Relaxed crystal structures

FeF2 (C2/m), relaxed in r2SCAN+U:
{"group": "C2/m", "cell": {"a": 14.702, "b": 3.326, "c": 4.699, "beta": 95.28}, "sites": [["Fe", "2a", 0, 0, 0], ["Fe", "4i", 0.6595, 0, 0.5453], ["F", "4i", 0.0912, 0, 0.3412], ["F", "4i", 0.762, 0, 0.2856], ["F", "4i", 0.569, 0, 0.8357]]}

FeF2 (P42/mnm), relaxed in HSE06:
{"group": "P4_2/mnm", "cell": {"a": 4.721, "c": 3.313}, "sites": [["Fe", "2a", 0, 0, 0], ["F", "4f", 0.2994, 0.2994, 0]]}

FeF2 (C2/m), relaxed in HSE06:
{"group": "C2/m", "cell": {"a": 14.762, "b": 3.324, "c": 4.779, "beta": 92.83}, "sites": [["Fe", "2a", 0, 0, 0], ["Fe", "4i", 0.6576, 0, 0.5243], ["F", "4i", 0.0941, 0, 0.3142], ["F", "4i", 0.7696, 0, 0.2984], ["F", "4i", 0.5644, 0, 0.812]]}

NaFe2F6 (P2), relaxed in r2SCAN+U:
{"group": "P2", "cell": {"a": 5.214, "b": 9.085, "c": 4.737, "beta": 90.34}, "sites": [["Fe", "1b", 0, 0, 0.5], ["Fe", "1d", 0.5, 0.5428, 0.5], ["Fe", "1d", 0.5, 0.1972, 0.5], ["Fe", "1a", 0, 0.6805, 0], ["Na", "1a", 0, 0.3362, 0], ["Na", "1c", 0.5, 0.8739, 0], ["F", "2e", 0.3052, 0.0266, 0.2818], ["F", "2e", 0.8267, 0.1603, 0.2811], ["F", "2e", 0.3469, 0.3773, 0.2898], ["F", "2e", 0.8025, 0.5392, 0.25], ["F", "2e", 0.3319, 0.683, 0.2567], ["F", "2e", 0.8634, 0.8522, 0.2495]]}

NaFe2F6 (P1), relaxed in r2SCAN+U:
{"group": "P1", "cell": {"a": 5.318, "b": 7.069, "c": 6.943, "alpha": 82.26, "beta": 68.04, "gamma": 67.88}, "sites": [["Fe", "1a", 0, 0, 0], ["Fe", "1a", 0.4813, 0.5084, 0.5023], ["Fe", "1a", 0.4955, 0.1695, 0.8343], ["Fe", "1a", 0.738, 0.5853, 0.9222], ["Na", "1a", -0.0185, 0.6786, 0.3445], ["Na", "1a", 0.2447, 0.0911, 0.4157], ["F", "1a", 0.1926, 0.1352, 0.1008], ["F", "1a", 0.7271, 0.2764, 0.9541], ["F", "1a", 0.2049, 0.4638, 0.784], ["F", "1a", 0.6845, 0.5998, 0.6434], ["F", "1a", 0.2284, 0.7727, 0.4857], ["F", "1a", 0.7355, 0.9809, 0.262], ["F", "1a", 0.7951, 0.8833, 0.8855], ["F", "1a", 0.272, 0.0387, 0.7349], ["F", "1a", 0.7372, 0.2343, 0.5542], ["F", "1a", 0.3084, 0.3912, 0.3858], ["F", "1a", 0.746, 0.5479, 0.2193], ["F", "1a", 0.2809, 0.7387, 0.0332]]}

NaFe2F6 (P2), relaxed in r2SCAN+U:
{"group": "P2", "cell": {"a": 5.318, "b": 9.249, "c": 4.56, "beta": 90.65}, "sites": [["Fe", "1a", 0, 0, 0], ["Fe", "1c", 0.5, 0.5137, 0], ["Fe", "1c", 0.5, 0.1811, 0], ["Fe", "1d", 0.5, 0.8371, 0.5], ["Na", "1a", 0, 0.674, 0], ["Na", "1b", 0, 0.3477, 0.5], ["F", "2e", 0.3171, 1.0026, 0.2414], ["F", "2e", 0.8297, 0.1539, 0.2132], ["F", "2e", 0.3542, 0.3524, 0.2271], ["F", "2e", 0.7937, 0.5116, 0.233], ["F", "2e", 0.3642, 0.6748, 0.2431], ["F", "2e", 0.8354, 0.8618, 0.2432]]}

NaFe2F6 (C2), relaxed in r2SCAN+U:
{"group": "C2", "cell": {"a": 5.267, "b": 9.158, "c": 4.495, "beta": 91.08}, "sites": [["Na", "2a", 0, 0, 0], ["Fe", "2a", 0, 0.3317, 0], ["Fe", "2b", 0, 0.6644, 0.5], ["F", "4c", 0.1318, 0.4912, 0.757], ["F", "4c", 0.1676, 0.1865, 0.7594], ["F", "4c", 0.1893, 0.8223, 0.7545]]}

Fe3F8 (Cmmm), relaxed in r2SCAN+U:
{"group": "Cmmm", "cell": {"a": 6.684, "b": 6.918, "c": 6.145}, "sites": [["Fe", "2a", 0, 0, 0], ["Fe", "4l", 0, 0.5, 0.2556], ["F", "4i", 0, 0.3112, 0], ["F", "4j", 0, 0.3211, 0.5], ["F", "8o", 0.2197, 0, 0.2261]]}

FeF2 (P2/m), relaxed in r2SCAN+U:
{"group": "P2/m", "cell": {"a": 5.131, "b": 9.725, "c": 4.441, "beta": 89.72}, "sites": [["Fe", "1c", 0, 0, 0.5], ["Fe", "2l", 0.5, 0.1742, 0.5], ["Fe", "1h", 0.5, 0.5, 0.5], ["Fe", "2i", 0, 0.3299, 0], ["F", "2m", 0.3312, 0, 0.2797], ["F", "4o", 0.8263, 0.1669, 0.2524], ["F", "4o", 0.3176, 0.3358, 0.2676], ["F", "2n", 0.8165, 0.5, 0.2247]]}
